Relaxed surfaces of TiRhZn (P-3m1)

Miller indices refer to the conventional cell with roughly a = 4.4 Å, c = 5.3 Å. A slab's termination, or an adsorbate's site, needn't be the most stable one. Unless it was free, the lattice is the bulk crystal's, which may come from another functional.

A (11-20) slab (8 Rh, 8 Ti and 8 Zn atoms), relaxed in RPBE:
24
Lattice="5.3447 0 0 0 7.6785 0 0 0 21.3498" pbc="T T F"
Zn 0 0 7.158
Zn 2.672 0 7.34
Ti 4.227 2.626 7.383
Ti 1.117 5.052 7.383
Rh 1.465 2.472 7.517
Rh 3.88 5.207 7.517
Zn 0 3.839 9.55
Ti 0.992 1.252 9.555
Rh 3.757 1.329 9.578
Zn 2.672 3.839 9.561
Rh 1.588 6.349 9.578
Ti 4.353 6.427 9.555
Zn 0 0 11.8
Zn 2.672 0 11.789
Rh 1.588 2.51 11.771
Ti 4.353 2.588 11.794
Ti 0.992 5.091 11.794
Rh 3.757 5.169 11.771
Rh 3.88 1.367 13.833
Rh 1.465 6.311 13.833
Ti 1.117 1.213 13.967
Zn 2.672 3.839 14.01
Ti 4.227 6.465 13.967
Zn 0 3.839 14.192

A (11-20) slab with CO added as an adsorbate (1 C, 1 O, 16 Rh, 16 Ti and 16 Zn atoms), relaxed in RPBE with the first 24 atoms held:
50
Lattice="5.3447 7.6785 0 -5.3447 7.6785 0 0 0 21.3498" pbc="T T F"
Zn 0 0 5.908
Zn 0 7.679 5.908
Ti -1.117 2.626 6.133
Ti 1.117 5.052 6.133
Zn -2.672 7.679 6.09
Zn 2.672 7.679 6.09
Ti -1.117 10.305 6.133
Ti 1.117 12.731 6.133
Rh 1.465 2.472 6.267
Rh -1.465 5.207 6.267
Rh 1.465 10.15 6.267
Rh -1.465 12.885 6.267
Zn -2.672 3.839 8.311
Zn 0 3.839 8.3
Zn 2.672 3.839 8.311
Rh -3.757 6.349 8.328
Rh 1.588 6.349 8.328
Ti -0.992 6.427 8.305
Ti 4.353 6.427 8.305
Ti -4.353 8.93 8.305
Ti 0.992 8.93 8.305
Rh -1.588 9.008 8.328
Rh 3.757 9.008 8.328
Zn 0 11.518 8.3
Ti -0.989 2.578 10.533
Ti 0.996 5.091 10.531
Rh -1.574 5.162 10.5
Zn 2.68 7.676 10.51
Rh 1.602 10.184 10.5
Rh -1.599 12.839 10.462
Rh 1.56 2.501 10.557
Zn -5.312 7.68 10.573
Zn -2.664 7.693 10.57
Zn -0.001 7.665 10.562
Ti -0.998 10.262 10.579
Ti 1.009 12.759 10.555
Rh 1.484 6.324 12.561
Rh 3.852 9.018 12.564
Zn -2.63 3.814 12.74
Zn 2.695 3.899 12.684
Rh -3.913 6.185 12.657
Ti 4.198 6.421 12.67
Ti 1.137 8.931 12.699
Ti -1.081 6.413 12.774
Rh -1.337 9.22 12.758
Zn 0.024 3.812 12.88
Ti -4.312 8.826 12.864
Zn 0.039 11.546 12.951
C -2.488 7.602 13.67
O -3.191 8.356 14.466

A (11-20) slab with CO added as an adsorbate (1 C, 1 O, 16 Rh, 16 Ti and 16 Zn atoms), relaxed in RPBE with the first 24 atoms held:
50
Lattice="5.3447 7.6785 0 -5.3447 7.6785 0 0 0 21.3498" pbc="T T F"
Zn 0 0 5.908
Zn 0 7.679 5.908
Ti -1.117 2.626 6.133
Ti 1.117 5.052 6.133
Zn -2.672 7.679 6.09
Zn 2.672 7.679 6.09
Ti -1.117 10.305 6.133
Ti 1.117 12.731 6.133
Rh 1.465 2.472 6.267
Rh -1.465 5.207 6.267
Rh 1.465 10.15 6.267
Rh -1.465 12.885 6.267
Zn -2.672 3.839 8.311
Zn 0 3.839 8.3
Zn 2.672 3.839 8.311
Rh -3.757 6.349 8.328
Rh 1.588 6.349 8.328
Ti -0.992 6.427 8.305
Ti 4.353 6.427 8.305
Ti -4.353 8.93 8.305
Ti 0.992 8.93 8.305
Rh -1.588 9.008 8.328
Rh 3.757 9.008 8.328
Zn 0 11.518 8.3
Rh -1.585 12.823 10.447
Rh 1.566 2.538 10.475
Ti 0.993 5.093 10.517
Rh -1.58 5.226 10.545
Zn 2.702 7.663 10.543
Rh 1.565 10.137 10.522
Ti -1.007 10.259 10.518
Ti -1.017 2.591 10.56
Zn -5.311 7.699 10.619
Zn -2.668 7.708 10.572
Zn 0.019 7.682 10.58
Ti 1.004 12.761 10.552
Rh -3.925 6.204 12.627
Rh 1.4 6.249 12.597
Rh -1.321 9.098 12.614
Zn -2.634 3.825 12.711
Ti 4.03 6.357 12.733
Ti -1.186 6.49 12.738
Ti 1.302 8.856 12.727
Rh 3.978 9.101 12.651
Zn -2.65 11.515 12.733
Zn 0.03 3.836 12.908
Ti -3.908 8.96 12.856
Zn 0.029 11.491 12.931
C -0.047 15.239 13.764
O -4.568 8.162 14.567

A (11-20) slab with CO added as an adsorbate (1 C, 1 O, 16 Rh, 16 Ti and 16 Zn atoms), relaxed in RPBE with the first 24 atoms held:
50
Lattice="5.3447 7.6785 0 -5.3447 7.6785 0 0 0 21.3498" pbc="T T F"
Zn 0 0 5.908
Zn 0 7.679 5.908
Ti -1.117 2.626 6.133
Ti 1.117 5.052 6.133
Zn -2.672 7.679 6.09
Zn 2.672 7.679 6.09
Ti -1.117 10.305 6.133
Ti 1.117 12.731 6.133
Rh 1.465 2.472 6.267
Rh -1.465 5.207 6.267
Rh 1.465 10.15 6.267
Rh -1.465 12.885 6.267
Zn -2.672 3.839 8.311
Zn 0 3.839 8.3
Zn 2.672 3.839 8.311
Rh -3.757 6.349 8.328
Rh 1.588 6.349 8.328
Ti -0.992 6.427 8.305
Ti 4.353 6.427 8.305
Ti -4.353 8.93 8.305
Ti 0.992 8.93 8.305
Rh -1.588 9.008 8.328
Rh 3.757 9.008 8.328
Zn 0 11.518 8.3
Rh 1.567 2.513 10.525
Ti -0.997 2.591 10.536
Ti 0.987 5.099 10.538
Zn -0.015 7.687 10.549
Zn 2.67 7.686 10.529
Rh 1.574 10.191 10.502
Ti -1.009 10.272 10.533
Ti 0.996 12.757 10.547
Rh -1.579 12.86 10.529
Rh -1.591 5.203 10.555
Zn -2.693 7.68 10.562
Zn 0.007 15.341 10.575
Rh 1.459 6.327 12.577
Rh -1.465 9.09 12.573
Rh 3.883 9.065 12.57
Ti -1.12 6.519 12.741
Ti 4.184 6.451 12.709
Ti -4.245 8.936 12.743
Ti 1.125 8.906 12.705
Zn 2.651 11.504 12.69
Zn 2.648 3.856 12.763
Zn -0.017 3.876 12.92
Rh -3.843 6.38 12.864
Zn -0.024 11.52 12.883
C -3.62 6.678 14.724
O -3.576 6.77 15.888
